Relaxed structures: amorphous SiO2/HfO2 with an oxide layer of 50% Pb and 50% Zr

Each slab has the added oxide between SiO2 below and HfO2 above. Learned potentials melted, quenched and relaxed it. DFT then relaxed only its middle, for up to 12 steps.

A slab (Hf24O108Pb4Si24Zr4), relaxed in r2SCAN:
164
Lattice="10.5 0 0 0 10.5 0 0 0 30" pbc="T T F"
O 0.076 7.246 5.439
O 2.615 6.814 5.615
O 3.907 4.44 6.019
O 7.717 6.801 5.968
O 5.443 2.107 6.105
O 1.752 9.341 6.08
O 6.523 4.466 6.156
Si 1.427 7.761 6.19
O 3.986 0.092 6.265
O 5.176 6.732 6.257
Si 3.738 6.014 6.447
Si 9.23 7.217 6.368
O 6.92 10.473 6.451
Si 5.208 3.607 6.582
O 9.103 8.836 6.554
Si 6.545 5.991 6.724
Si 5.449 0.635 6.785
Si 2.524 10.424 7.012
O 1.488 1.186 7.238
Si 8.323 10.082 7.221
O 9.348 0.839 7.423
O 9.539 5.99 7.412
O 10.342 3.313 7.452
O 1.266 7.563 7.807
Si 0.108 1.765 7.933
O 3.376 6.123 8.032
O 5.057 3.62 8.199
Si 10.142 4.735 8.233
O 5.37 0.556 8.404
O 6.45 5.825 8.375
O 2.964 9.984 8.531
O 7.96 9.428 8.648
O 1.083 5.178 8.843
Si 2.001 6.512 8.803
Si 5.653 4.68 9.262
Si 4.172 0.146 9.41
O 0.267 1.61 9.508
O 9.236 4.603 9.582
Si 8.39 10.082 10.045
O 3.732 1.552 10.122
O 6.808 3.95 10.135
O 8.051 1.187 10.208
O 2.261 6.98 10.348
O 9.956 9.864 10.307
O 4.58 5.101 10.369
O 4.34 9.592 10.629
Si 8.204 4.412 10.776
Si 0.517 0.708 10.895
O 1.696 10.044 11.112
O 7.466 9.389 11.221
O 1.485 2.004 11.528
Si 3.059 1.914 11.57
Si 8.484 1.689 11.699
O 8.011 5.697 11.793
Si 3.158 9.755 11.768
O 8.634 3.275 11.855
Si 4.445 4.676 11.933
Si 2.488 6.918 11.97
O 9.862 0.987 12.122
O 3.756 3.244 12.151
O 3.58 5.876 12.518
Pb 9.43 7.889 12.46
O 2.975 8.362 12.55
O 3.474 0.653 12.575
O 7.285 1.143 12.681
O 5.835 4.566 12.747
O 1.139 6.454 12.73
Si 7.093 9.986 12.699
Si 7.028 5.596 13.152
O 5.632 9.757 13.286
O 6.534 7.059 13.481
O 8.131 9.333 13.761
O 0.168 4.578 14.322
Si 0.745 6.082 14.337
O 7.795 4.971 14.435
Pb 5.468 1.638 14.479
O 10.144 7.267 14.583
Zr 6.2 8.492 14.951
Hf 9.224 3.441 15.1
Pb 0.384 9.508 15.316
O 7.375 2.459 15.363
O 1.975 6.235 15.367
O 9.791 1.669 15.7
O 4.52 7.835 15.713
O 6.39 10.436 15.802
O 7.287 7.493 16.266
Hf 8.082 0.832 16.437
Zr 7.281 5.577 16.487
O 9.002 4.388 16.805
Hf 3.037 7.2 16.754
O 1.934 8.851 16.799
O 9.164 9.644 16.761
O 5.578 4.767 16.879
O 7.782 0.633 18.422
O 3.314 5.763 18.377
O 3.688 8.197 18.52
Pb 5.543 9.566 18.525
O 3.645 0.373 18.627
O 0.351 3.05 18.648
O 7.445 5.7 18.576
O 0.423 0.339 18.668
O 3.766 3.169 18.668
O 7.307 3.155 18.659
O 0.337 5.546 18.733
Hf 5.536 4.156 18.837
O 0.347 8.294 18.752
Zr 9.309 9.601 18.833
Zr 2.077 9.49 18.949
Hf 9.149 4.204 18.955
Hf 2.005 4.206 19.069
O 8.763 8.001 20.029
Hf 3.76 6.883 20.136
Hf 0.347 1.639 20.221
Hf 3.829 1.622 20.18
Hf 7.318 1.66 20.195
Hf 0.269 6.89 20.179
O 5.607 7.89 20.19
Hf 7.232 6.779 20.267
O 5.569 2.728 20.375
O 9.081 2.757 20.431
O 2.073 2.758 20.504
O 5.45 5.395 20.49
O 2.086 7.989 20.465
O 9.103 0.204 20.632
O 5.647 0.258 20.575
O 9.057 5.47 20.647
O 2.052 0.224 20.68
O 2.089 5.449 20.667
O 0.316 1.344 22.316
O 3.807 1.343 22.316
O 7.313 1.339 22.314
O 0.319 6.591 22.297
O 3.803 6.592 22.298
O 7.313 6.585 22.295
O 0.315 4.062 22.509
O 3.815 4.062 22.509
O 7.314 4.057 22.5
O 0.317 9.316 22.499
O 3.813 9.316 22.499
O 7.315 9.312 22.492
Hf 2.064 5.179 22.788
Hf 5.565 5.173 22.783
Hf 9.065 5.173 22.783
Hf 2.065 10.435 22.796
Hf 5.565 10.429 22.791
Hf 9.066 10.429 22.792
Hf 0.314 2.592 23.903
Hf 3.814 2.593 23.902
Hf 7.314 2.59 23.899
Hf 0.317 7.839 23.884
Hf 3.813 7.841 23.884
Hf 7.315 7.838 23.878
O 5.563 6.545 24.249
O 2.064 1.297 24.279
O 5.565 1.294 24.269
O 9.064 1.292 24.271
O 2.064 3.741 24.322
O 5.568 3.739 24.321
O 9.061 3.737 24.32
O 2.063 6.546 24.262
O 9.066 6.542 24.251
O 2.065 8.989 24.315
O 5.567 8.985 24.311
O 9.063 8.982 24.309

A slab (Hf24O108Pb4Si24Zr4), relaxed in r2SCAN:
164
Lattice="10.5 0 0 0 10.5 0 0 0 29" pbc="T T F"
O 3.533 9.895 5.024
O 1.272 0.677 5.113
O 3.287 2.171 5.08
O 3.229 7.18 5.373
O 9.991 2.781 5.467
Si 2.821 0.724 5.627
O 2.45 4.68 5.59
O 9.232 0.253 5.816
O 5.011 3.895 5.767
Si 0.002 1.269 5.874
O 7.404 2.807 5.923
Si 3.462 3.5 5.986
Si 3.416 8.642 6.054
Si 2.376 6.126 6.285
Si 8.826 3.444 6.394
O 0.836 6.633 6.447
O 8.62 5.064 6.493
Si 6.089 3.212 6.771
O 1.993 8.897 6.85
O 7.237 9.408 6.941
O 4.726 8.61 6.987
Si 8.752 9.887 7.115
O 3.221 0.674 7.233
O 6.768 6.92 7.187
O 9.786 8.64 7.288
O 0.48 1.343 7.433
Si 0.744 7.982 7.377
O 5.498 1.942 7.593
O 3.233 3.182 7.586
Si 7.53 5.58 7.609
Si 6.188 8.374 7.605
O 6.457 4.384 7.822
O 3.021 6.167 7.799
O 9.069 2.975 7.936
Si 3.953 1.817 8.135
O 8.807 0.345 8.434
Si 9.789 1.639 8.493
O 1.167 7.673 8.926
O 8.003 5.719 9.189
O 6.308 8.762 9.177
Si 2.289 6.501 9.262
O 3.86 1.49 9.701
O 10.404 1.711 9.937
O 1.345 5.455 10.068
O 5.526 5.203 10.166
O 7.07 0.767 10.259
O 3.49 6.84 10.295
O 7.392 3.398 10.357
Si 7.126 5.003 10.389
Si 6.507 9.724 10.494
O 2.428 9.909 10.552
Si 3.669 0.344 10.868
Pb 0.425 9.537 11.011
O 4.995 9.952 11.038
Si 4.318 5.676 11.125
Si 7.342 2.042 11.217
O 3.26 4.452 11.4
Si 10.361 2.174 11.491
O 0.561 3.601 11.597
Si 1.653 4.812 11.562
O 7.457 9.046 11.576
O 7.462 5.59 11.87
O 8.812 2.012 11.97
O 0.778 1.028 12.146
O 6.187 2.037 12.339
O 3.582 1.118 12.352
O 4.97 6.243 12.481
O 1.536 5.684 12.905
Si 6.45 5.912 13.147
Si 4.938 1.577 13.253
Pb 7.553 9.32 13.74
Zr 1.765 1.493 14.008
O 6.887 7.241 13.973
O 4.356 2.775 14.119
O 6.353 4.645 14.139
O 5.392 0.29 14.156
O 1.195 3.314 14.221
O 0.17 0.6 14.639
Hf 1.709 5.081 14.902
O 3.686 5.309 15.317
O 10.376 5.921 15.414
Pb 8.727 3.815 15.458
O 2.784 1.046 15.623
Zr 5.068 3.921 15.721
Zr 4.684 0.074 16.13
Pb 5.337 7.267 16.077
O 10.276 8.59 16.148
O 3.526 8.882 16.192
O 8.671 1.724 16.431
Zr 10.119 0.146 16.502
Si 10.463 7.052 16.594
O 4.809 2.052 16.687
O 1.894 3.924 16.662
O 6.832 4.627 16.683
O 6.281 9.412 16.711
O 1.548 6.768 17.055
Hf 2.627 2.139 17.52
O 1.018 0.973 17.557
O 9.385 6.723 17.817
O 4.13 4.068 17.928
O 3.593 0.106 18.093
O 9.194 3.793 18.057
Hf 2.653 8.658 18.075
O 8.86 10.356 18.099
O 3.793 6.966 18.191
O 6.684 7.108 18.244
Hf 2.431 5.222 18.295
Hf 8.102 1.813 18.413
Hf 7.621 5.201 18.505
Hf 7.396 9.088 18.559
O 6.52 0.549 18.891
O 6.75 3.25 18.942
O 0.911 8.529 18.947
O 1.702 3.235 19.052
O 0.918 5.588 19.57
Hf 4.982 3.72 19.736
Hf 10.359 3.744 19.738
Hf 10.165 7.246 19.733
Hf 4.783 0.06 19.762
Hf 5.104 7.061 19.756
O 6.196 5.393 19.984
O 3.535 8.844 20.031
O 5.996 8.874 19.983
O 4.009 1.927 20.095
O 9.134 2.083 20.091
O 8.674 8.532 20.096
O 3.639 5.345 20.16
O 8.937 5.374 20.166
O 4.84 0.136 21.827
O 10.091 0.126 21.841
O 4.841 3.633 21.827
O 10.093 3.628 21.844
O 4.842 7.135 21.823
O 10.093 7.13 21.844
O 2.313 0.13 22.022
O 7.565 0.139 22.034
O 2.315 3.633 22.025
O 7.567 3.636 22.032
O 2.313 7.133 22.021
O 7.569 7.138 22.033
Hf 3.433 1.882 22.308
Hf 8.683 1.886 22.328
Hf 3.432 5.385 22.308
Hf 8.684 5.386 22.328
Hf 3.431 8.883 22.306
Hf 8.683 8.888 22.326
Hf 0.851 0.128 23.421
Hf 6.092 0.138 23.416
Hf 0.853 3.629 23.423
Hf 6.093 3.637 23.415
Hf 0.851 7.13 23.423
Hf 6.093 7.137 23.412
O 2.003 1.879 23.84
O 4.802 1.889 23.784
O 10.061 1.879 23.797
O 1.999 5.384 23.84
O 4.801 5.39 23.782
O 7.241 5.387 23.845
O 10.056 5.378 23.801
O 2 8.877 23.84
O 4.801 8.887 23.78
O 7.241 8.889 23.846
O 10.056 8.886 23.8
O 7.244 1.889 23.85

A slab (Hf24O108Pb4Si24Zr4), relaxed in r2SCAN:
164
Lattice="10.5 0 0 0 10.5 0 0 0 29" pbc="T T F"
O 6.418 1.572 5.072
O 6.151 4.342 5.098
O 4.098 6.416 5.073
O 1.29 6.825 5.117
O 8.534 3.008 5.245
O 9.166 7.465 5.217
O 7.341 9.453 5.379
O 0.769 2.7 5.644
Si 6.956 3.012 5.641
O 6.619 6.899 5.649
O 4.811 10.078 5.637
O 10.021 4.987 5.707
Si 5.498 5.743 5.705
Si 6.309 0.128 5.831
Si 10.364 6.546 5.847
Si 2.75 7.057 5.812
Si 7.791 7.989 5.932
O 2.774 8.665 6.043
O 2.642 0.963 6.102
Si 9.867 3.431 6.052
Si 3.431 10.082 6.466
Si 2.055 2.389 6.6
O 3.116 3.634 6.62
O 5.06 5.32 7.212
O 2.64 6.227 7.206
O 6.863 2.955 7.275
O 6.517 0.387 7.416
O 10.346 6.828 7.458
O 8.091 8.083 7.539
O 9.66 3.035 7.627
Si 3.524 4.917 7.565
O 3.594 10.123 8.072
O 1.585 2.335 8.158
Si 6.589 1.735 8.302
Si 9.029 7.041 8.379
O 8.13 5.674 8.553
Si 0.218 2.906 8.841
O 5.184 1.96 9.055
O 3.469 4.491 9.106
O 7.681 1.427 9.454
Si 3.483 9.664 9.642
O 0.249 4.292 9.742
O 10.255 1.746 9.842
O 9.354 7.612 9.835
O 6.093 4.378 9.85
Si 7.315 5.435 9.939
O 4.419 8.369 9.986
O 1.946 9.439 10.107
Si 4.53 4.473 10.327
O 6.617 6.848 10.353
O 3.849 0.431 10.612
Si 4.843 1.68 10.612
O 7.767 9.563 10.784
Si 7.59 0.671 10.894
O 8.414 4.829 10.977
Si 5.162 7.289 10.985
O 4.324 5.872 11.103
Si 8.974 8.518 11.126
O 4.271 3.095 11.191
Si 10.015 4.601 11.195
Si 10.209 1.746 11.447
O 6.142 1.167 11.478
O 10.305 9.322 11.487
Si 1.326 9.829 11.572
O 1.027 0.933 11.899
O 8.757 1.183 11.887
O 10.287 3.242 12.061
O 0.079 5.803 12.109
O 8.71 7.613 12.441
O 5.385 7.841 12.447
O 2.239 9.359 12.779
Si 9.883 6.775 13.259
O 0.489 7.687 13.955
O 6.75 9.656 14.031
Pb 5.434 0.882 14.369
O 9.058 5.945 14.386
Zr 5.453 8.095 14.416
Pb 1.144 1.807 14.579
O 3.668 7.112 14.608
Zr 2.212 8.64 14.698
O 4.17 9.6 14.896
O 9.436 1.361 15.03
Pb 8.526 9.618 15.365
O 1.373 10.304 15.699
Pb 2.845 5.495 15.918
O 6.604 7.242 15.983
O 7.052 3.981 16.128
O 6.874 0.78 16.204
Zr 8.314 5.636 16.202
Zr 8.412 2.424 16.352
O 1.773 7.486 16.403
O 1.478 2.418 16.674
O 9.606 4.078 16.762
Hf 0.877 0.387 17.606
O 9.482 6.512 17.689
O 4.48 5.494 17.774
O 9.75 1.776 17.902
O 4.794 2.183 17.938
O 4.862 9.179 17.925
O 7.39 9.209 17.851
O 10.068 9.266 17.877
O 1.549 5.465 18.042
O 7.121 5.71 18.039
Hf 6.12 0.418 18.129
O 7.268 2.261 18.119
Hf 6.199 7.575 18.109
Hf 0.813 3.539 18.207
Hf 0.83 7.539 18.166
Hf 6.069 3.948 18.277
O 2.03 9.447 18.392
O 1.806 1.55 18.971
Hf 3.308 5.588 19.443
Hf 3.561 2.2 19.539
Hf 8.634 5.808 19.512
Hf 3.592 8.993 19.505
Hf 8.766 9.241 19.478
Hf 8.655 2.108 19.621
O 2.341 3.835 19.633
O 2.323 7.334 19.607
O 7.409 0.384 19.709
O 7.524 7.509 19.712
O 10.046 3.84 19.831
O 7.528 4.011 19.754
O 4.854 7.341 19.831
O 4.594 0.368 19.907
O 4.838 3.945 19.948
O 9.958 0.399 20.046
O 10.083 7.433 19.982
O 3.654 2.152 21.626
O 8.904 2.152 21.629
O 3.654 5.654 21.627
O 8.904 5.653 21.629
O 3.655 9.152 21.626
O 8.905 9.15 21.628
O 0.932 2.149 21.829
O 6.183 2.151 21.824
O 0.932 5.649 21.827
O 6.183 5.65 21.823
O 0.933 9.149 21.826
O 6.183 9.152 21.823
Hf 5.072 0.402 22.111
Hf 10.322 0.397 22.113
Hf 5.071 3.902 22.11
Hf 10.32 3.898 22.115
Hf 5.07 7.401 22.109
Hf 10.32 7.398 22.114
Hf 2.408 2.149 23.214
Hf 7.657 2.15 23.214
Hf 2.408 5.648 23.214
Hf 7.657 5.65 23.214
Hf 2.409 9.147 23.213
Hf 7.656 9.15 23.213
O 1.263 0.398 23.639
O 3.705 0.401 23.583
O 6.512 0.401 23.636
O 8.954 0.399 23.586
O 1.262 3.899 23.642
O 3.703 3.901 23.582
O 6.512 3.902 23.637
O 8.953 3.902 23.587
O 1.264 7.399 23.639
O 3.704 7.401 23.585
O 6.512 7.401 23.635
O 8.953 7.401 23.588

A slab (Hf24O108Pb4Si24Zr4), relaxed in r2SCAN:
164
Lattice="10.5 0 0 0 10.5 0 0 0 29" pbc="T T F"
O 2.559 4.74 5.013
O 4.433 6.752 5.027
O 5.259 4.156 5.083
O 10.474 4.151 5.35
Si 4.066 5.213 5.461
O 2.59 8.597 5.46
O 5.133 9.379 5.523
O 5.955 1.586 5.568
O 10.284 9.016 5.738
O 7.864 3.404 5.761
Si 6.244 3.152 5.947
Si 4.122 8.143 5.866
Si 1.242 4.993 5.965
O 0.971 6.608 5.996
O 7.634 10.082 6.024
Si 6.064 0.06 6.181
Si 1.165 8.214 6.167
Si 9.262 3.897 6.425
Si 8.955 9.348 6.663
O 3.843 5.244 7.06
O 9.126 5.378 7.067
O 8.441 7.936 7.237
O 5.896 3.523 7.493
O 1.379 4.453 7.516
O 4.256 7.725 7.464
O 9.848 2.943 7.639
O 5.434 0.229 7.681
O 1.408 8.662 7.7
O 6.817 6.023 7.841
Si 8.358 6.497 7.917
O 9.446 10.3 7.877
Si 3.867 6.323 8.254
Si 0.545 3.571 8.614
Si 6.134 4.733 8.554
O 2.518 6.581 9.034
O 7.456 0.969 9.064
Si 1.671 7.951 9.119
Si 5.891 0.666 9.15
O 1.576 2.494 9.258
O 4.854 5.53 9.274
Si 8.895 0.294 9.371
O 8.65 6.466 9.487
O 0.046 4.644 9.736
O 5.195 1.97 9.82
O 7.006 4.181 9.784
O 0.376 7.431 9.892
O 2.429 9.006 10.034
O 5.472 9.929 10.124
O 9.749 1.35 10.243
Si 10.026 6.106 10.239
O 8.557 9.555 10.436
Si 1.97 2.187 10.788
O 2.167 0.658 11.3
O 3.359 2.891 11.283
Si 4.9 2.348 11.371
Si 2.406 9.573 11.528
Pb 6.848 5.244 11.651
Si 5.272 9.908 11.729
O 0.876 2.841 11.772
O 9.727 6.068 11.801
Si 8.126 9.7 12.011
O 5.07 0.951 12.235
Zr 9.47 2.175 12.181
O 3.872 9.203 12.156
O 5.728 3.387 12.268
O 6.593 9.163 12.313
O 8.089 0.764 12.437
O 1.283 8.939 12.476
O 8.631 3.871 12.827
O 9.175 8.928 12.957
Zr 9.914 5.372 13.643
Si 0.142 8.742 13.637
Pb 2.034 2.534 13.804
O 1.177 4.67 13.822
O 10.298 1.788 14.022
O 0.202 7.207 14.158
Pb 6.516 2.536 14.49
Pb 2.567 6.24 14.742
O 0.457 9.773 14.827
O 6.597 4.664 15.02
O 3.362 4.232 15.304
O 9.542 4.941 15.739
Zr 10.151 0.841 15.886
O 7.929 7.136 16.053
O 1.936 2.228 16.417
O 4.758 2.309 16.438
O 8.771 2.255 16.375
Si 3.346 3.121 16.428
Hf 7.546 5.279 16.515
O 8.775 10.042 16.474
O 1.313 6.252 16.73
Si 0.033 5.303 16.975
Zr 8.588 8.373 17.454
O 0.308 3.991 17.918
O 6.975 3.641 17.997
O 3.3 3.653 18.011
O 9.591 6.129 18.039
O 0.165 8.773 18.009
O 6.527 6.126 18.142
O 6.629 8.829 18.098
O 10.444 1.133 18.15
O 3.442 8.816 18.179
O 6.808 1.051 18.302
Hf 8.482 2.175 18.346
O 3.489 6.322 18.332
O 3.366 1.171 18.483
Hf 5.167 2.247 18.502
Hf 1.797 7.649 18.468
Hf 1.631 2.32 18.605
Hf 5.119 7.587 18.694
O 8.656 9.022 19.58
Hf 10.397 10.085 19.704
O 8.732 3.663 19.752
Hf 3.364 4.908 19.75
Hf 6.91 4.932 19.755
Hf 10.22 5.015 19.816
Hf 6.893 10.091 19.762
Hf 3.394 10.156 19.809
O 5.11 3.759 19.854
O 1.654 3.747 20.034
O 1.485 6.303 20.031
O 1.665 8.991 20.028
O 5.117 8.977 20.148
O 1.534 1.003 20.218
O 5.153 1.002 20.227
O 8.646 0.961 20.16
O 8.549 6.135 20.324
O 5.159 6.259 20.282
O 3.352 5.09 21.89
O 6.854 5.09 21.89
O 10.355 5.089 21.888
O 3.354 10.338 21.891
O 6.852 10.339 21.891
O 10.355 10.339 21.892
O 3.354 2.364 22.083
O 6.854 2.365 22.085
O 10.351 2.365 22.083
O 3.353 7.616 22.081
O 6.853 7.616 22.084
O 10.353 7.615 22.083
Hf 1.602 1.25 22.373
Hf 5.103 1.249 22.374
Hf 8.602 1.25 22.374
Hf 1.602 6.5 22.372
Hf 5.102 6.501 22.372
Hf 8.602 6.501 22.372
Hf 3.354 3.836 23.472
Hf 6.854 3.836 23.473
Hf 10.353 3.837 23.473
Hf 3.353 9.085 23.474
Hf 6.854 9.086 23.474
Hf 10.354 9.086 23.474
O 1.602 5.13 23.846
O 5.102 5.13 23.846
O 8.605 5.129 23.846
O 1.604 10.38 23.848
O 5.103 10.38 23.849
O 8.603 10.379 23.848
O 1.602 2.689 23.896
O 5.103 2.689 23.899
O 8.602 2.688 23.901
O 1.603 7.938 23.897
O 5.102 7.938 23.898
O 8.604 7.938 23.9

A slab (Hf24O108Pb4Si24Zr4), relaxed in r2SCAN:
164
Lattice="10.5 0 0 0 10.5 0 0 0 29" pbc="T T F"
O 8.712 0.802 5.04
O 3.571 0.845 5.207
O 0.924 1.578 5.155
O 3.072 6.178 5.196
O 9.361 3.34 5.282
O 2.744 3.464 5.296
O 6.132 10.405 5.438
O 8.337 8.736 5.481
Si 9.87 1.815 5.62
O 0.664 5.128 5.603
Si 2.43 1.911 5.724
O 8.807 6.131 5.692
O 4.128 8.732 5.666
Si 2.249 4.91 5.844
Si 7.721 10.218 5.784
Si 9.651 4.77 6.026
Si 4.583 10.281 5.965
Si 3.612 7.319 6.252
Si 8.448 7.494 6.522
O 4.711 6.505 7.13
O 9.931 1.533 7.223
O 7.008 7.413 7.216
O 2.352 7.602 7.262
O 2.51 1.845 7.351
O 7.852 10.403 7.396
O 2.392 4.998 7.469
O 4.439 0.126 7.568
O 9.295 4.494 7.598
O 9.434 7.773 7.8
O 7.606 2.42 7.892
O 6.715 4.896 7.98
Si 6.062 6.389 7.991
Si 8.604 1.15 8.077
Si 2.115 6.365 8.301
Si 3.667 1.329 8.37
Si 7.96 3.932 8.351
O 4.771 2.489 8.746
O 0.67 6.411 8.993
Si 9.812 7.224 9.254
O 3.084 6.8 9.527
O 8.944 1.008 9.639
O 5.973 6.731 9.572
Pb 1.145 10.439 9.625
O 3.357 0.496 9.711
O 8.287 3.599 9.923
O 8.858 6.184 10.031
Si 4.385 3.383 10.138
O 3.135 4.432 10.168
O 9.749 8.569 10.181
O 1.291 1.924 10.406
O 5.696 4.233 10.496
Si 8.26 2.128 10.702
Si 5.881 5.795 10.913
Si 3.097 5.924 10.897
O 6.78 1.63 11.053
O 3.816 2.468 11.416
Pb 5.07 0.372 11.523
Si 2.127 2.188 11.732
Si 8.736 5.956 11.653
O 4.517 6.23 11.659
Si 9.923 8.685 11.815
O 9.303 2.215 11.921
O 7.133 5.928 11.904
O 1.959 6.234 11.936
O 1.008 8.838 12.026
O 9.527 4.73 12.255
O 9.345 7.269 12.394
O 2.38 0.844 12.628
O 1.241 3.235 12.599
O 9.182 9.891 12.581
Si 10.107 3.326 12.817
Zr 1.735 7.494 13.536
O 2.903 9.243 14.052
Si 2.488 0.304 14.166
O 9.735 3.006 14.33
O 0.591 5.857 14.367
Hf 9.735 10.073 14.502
O 0.347 8.375 14.744
O 1.086 0.55 15.004
O 3.478 1.316 14.988
O 2.873 6.516 15.04
O 5.908 10.395 15.227
O 8.46 8.601 15.264
Si 1.711 5.423 15.529
O 2.158 3.893 15.616
O 8.73 0.691 15.749
O 8.582 5.146 15.716
Zr 9.622 6.773 15.749
O 6.792 2.72 15.85
Pb 4.291 8.318 16.038
Zr 8.723 3.177 16.071
Hf 5.239 1.603 16.155
Hf 7.321 9.761 16.468
Zr 2.062 2.102 16.624
O 0.861 5.981 16.819
O 0.234 2.845 17.096
O 3.913 2.801 17.233
O 6.326 8.103 17.288
Pb 1.161 8.833 17.424
O 3.068 0.121 17.472
O 9.433 7.556 17.64
O 5.8 0.494 17.689
O 3.858 7.208 18.105
O 8.751 3.711 18.185
O 8.132 10.385 18.244
O 0.693 0.215 18.579
O 5.77 3.731 18.788
O 2.084 2.318 18.908
Hf 0.324 3.721 18.926
Hf 5.743 7.383 19.074
Hf 3.855 3.515 19.177
O 2.089 4.876 19.168
Hf 2.744 0.211 19.391
O 7.206 5.983 19.401
Hf 6.312 0.13 19.537
Hf 9.474 0.327 19.526
Hf 8.823 7.224 19.49
O 2.082 8.688 19.528
Hf 7.463 3.774 19.645
Hf 2.734 6.744 19.625
O 7.155 8.645 19.789
O 4.707 9.21 19.945
O 4.458 1.641 19.957
O 7.382 1.759 19.961
O 9.95 5.493 19.95
O 4.485 5.681 20.025
O 10.101 2.202 20.058
O 9.855 8.923 20.086
O 3.335 0.226 21.643
O 8.588 0.22 21.641
O 3.336 3.713 21.634
O 8.59 3.732 21.633
O 3.341 7.203 21.64
O 8.593 7.231 21.632
O 0.614 0.222 21.848
O 5.86 0.223 21.837
O 0.613 3.725 21.835
O 5.865 3.722 21.821
O 0.62 7.225 21.832
O 5.866 7.219 21.823
Hf 4.744 1.974 22.124
Hf 10.001 1.975 22.126
Hf 4.745 5.469 22.118
Hf 10 5.477 22.119
Hf 4.752 8.968 22.121
Hf 10.001 8.972 22.131
Hf 2.085 0.22 23.231
Hf 7.332 0.224 23.222
Hf 2.085 3.721 23.223
Hf 7.329 3.727 23.214
Hf 2.084 7.216 23.225
Hf 7.334 7.222 23.214
O 3.375 1.974 23.6
O 6.182 1.98 23.647
O 8.621 1.981 23.588
O 3.374 5.46 23.594
O 6.18 5.473 23.643
O 8.621 5.481 23.585
O 3.376 8.964 23.588
O 6.185 8.97 23.645
O 8.624 8.973 23.597
O 0.934 1.975 23.656
O 0.931 5.475 23.652
O 0.936 8.967 23.661

A slab (Hf24O108Pb4Si24Zr4), relaxed in r2SCAN:
164
Lattice="10.5 0 0 0 10.5 0 0 0 30" pbc="T T F"
O 4.519 5.859 5.492
O 6.736 7.377 5.631
O 4.384 8.617 5.593
O 4.951 3.143 5.826
O 5.227 0.574 6.028
O 8.844 5.83 5.969
Si 5.155 7.275 6.015
O 8.979 3.137 6.168
O 2.621 10.382 6.28
O 0.638 4.596 6.425
Si 4.517 4.554 6.483
Si 4.161 9.939 6.5
Si 8.043 7.101 6.566
O 9.036 8.365 6.627
O 8.569 0.456 6.674
O 1.422 2.11 6.736
Si 9.541 4.578 6.684
Si 5.426 1.963 6.843
Si 8.461 1.982 7.19
O 3.075 4.313 7.176
Si 1.598 0.597 7.316
Si 1.624 3.633 7.29
O 6.899 2.22 7.409
Si 9.264 9.726 7.464
O 0.322 10.137 7.509
O 5.689 4.797 7.59
O 5.017 7.252 7.641
O 7.51 6.721 8.063
O 4.37 9.854 8.139
O 4.508 1.939 8.197
O 9.303 4.631 8.318
Si 6.006 6.187 8.362
O 9.339 2.092 8.571
O 2.257 0.732 8.795
O 1.1 3.578 8.843
O 8.564 9.489 8.931
Si 3.866 0.668 8.981
Si 10.008 3.449 9.203
O 5.747 6.14 9.938
O 4.355 0.637 10.49
Si 8.755 9.094 10.481
O 9.848 3.667 10.78
O 9.315 7.585 10.792
O 3.92 7.964 10.802
O 9.781 10.158 11.14
Pb 6.235 1.34 11.226
Si 4.898 6.713 11.179
O 7.352 9.238 11.355
O 1.669 4.92 11.518
O 1.776 9.474 11.472
O 4.139 5.454 11.863
Si 0.252 4.307 11.977
Si 3.029 8.608 12.021
O 5.837 7.289 12.332
Si 0.396 9.766 12.257
Si 9.562 7.166 12.381
Si 2.693 5.637 12.589
O 9.979 5.619 12.573
Si 6.962 8.352 12.722
O 2.471 7.251 12.752
O 10.493 8.359 12.982
O 3.813 9.603 13.027
O 2.732 1.596 13.056
O 0.437 3.114 13.057
O 8.168 7.362 13.139
O 5.365 1.336 13.162
O 0.42 0.464 13.341
Si 3.977 0.65 13.581
Si 1.261 1.838 13.678
O 2.458 4.947 14.014
O 6.578 9.274 13.964
O 4.669 7.074 15.078
O 3.911 0.564 15.216
O 1.341 2.032 15.271
Pb 5.896 5.075 15.411
Zr 1.252 5.328 15.633
O 9.916 5.901 15.603
Zr 6.073 8.544 15.782
O 7.274 7.035 15.978
O 2.142 7.016 16.141
Si 3.72 7.013 16.419
Pb 9.729 0.864 16.559
Pb 5.874 1.494 16.585
O 4.034 3.004 16.719
Zr 2.698 1.407 16.773
O 4.173 5.575 17.072
O 4.358 8.329 17.144
O 6.818 9.837 17.093
O 1.129 4.232 17.221
O 7.375 4.655 17.221
Hf 8.738 6.219 17.182
O 1.197 0.061 17.28
O 9.353 9.338 17.47
O 4.162 0.444 17.864
Hf 4.07 4.029 18.488
O 10.212 7.19 18.502
O 9.731 2.263 18.647
O 2.424 2.485 18.718
O 7.662 7.113 18.719
Hf 0.592 9.074 18.69
O 5.851 2.763 18.771
O 2.375 7.899 18.78
O 9.263 4.893 18.881
Hf 7.824 9.238 18.858
Hf 3.921 9.272 19.04
Zr 0.661 3.922 19.141
Hf 7.303 4.258 19.256
O 5.838 8.748 19.336
O 2.599 4.999 19.42
O 5.503 5.279 19.407
O 7.399 0.532 19.741
O 2.038 10.216 19.74
O 9.704 10.048 19.852
Hf 9.27 1.397 20.347
Hf 9.384 6.581 20.342
Hf 5.818 1.56 20.442
Hf 2.195 6.712 20.401
Hf 6.116 7.001 20.352
O 4.355 0.241 20.549
Hf 2.587 1.44 20.453
O 0.521 5.373 20.654
O 0.688 2.465 20.814
O 4.166 2.84 20.828
O 7.67 2.803 20.812
O 7.637 5.549 20.789
O 4.08 7.692 20.783
O 0.608 7.973 20.817
O 7.844 8.181 20.887
O 2.431 1.61 22.523
O 5.923 1.608 22.524
O 9.418 1.608 22.525
O 2.428 6.866 22.498
O 5.921 6.862 22.502
O 9.419 6.863 22.499
O 2.428 4.137 22.708
O 5.923 4.135 22.718
O 9.424 4.134 22.713
O 2.43 9.393 22.696
O 5.933 9.391 22.699
O 9.428 9.392 22.697
Hf 0.676 3.022 23.005
Hf 4.175 3.019 23.01
Hf 7.673 3.021 23.011
Hf 0.678 8.277 22.976
Hf 4.179 8.274 22.978
Hf 7.678 8.273 22.98
Hf 2.431 0.353 24.1
Hf 5.93 0.352 24.103
Hf 9.428 0.352 24.102
Hf 2.427 5.615 24.087
Hf 5.923 5.615 24.094
Hf 9.425 5.614 24.089
O 0.675 6.907 24.448
O 0.677 1.648 24.475
O 4.177 1.647 24.484
O 7.673 1.649 24.485
O 0.677 4.467 24.523
O 4.172 4.464 24.53
O 7.675 4.467 24.529
O 4.173 6.906 24.455
O 7.673 6.907 24.457
O 0.68 9.704 24.514
O 4.181 9.703 24.514
O 7.682 9.704 24.519
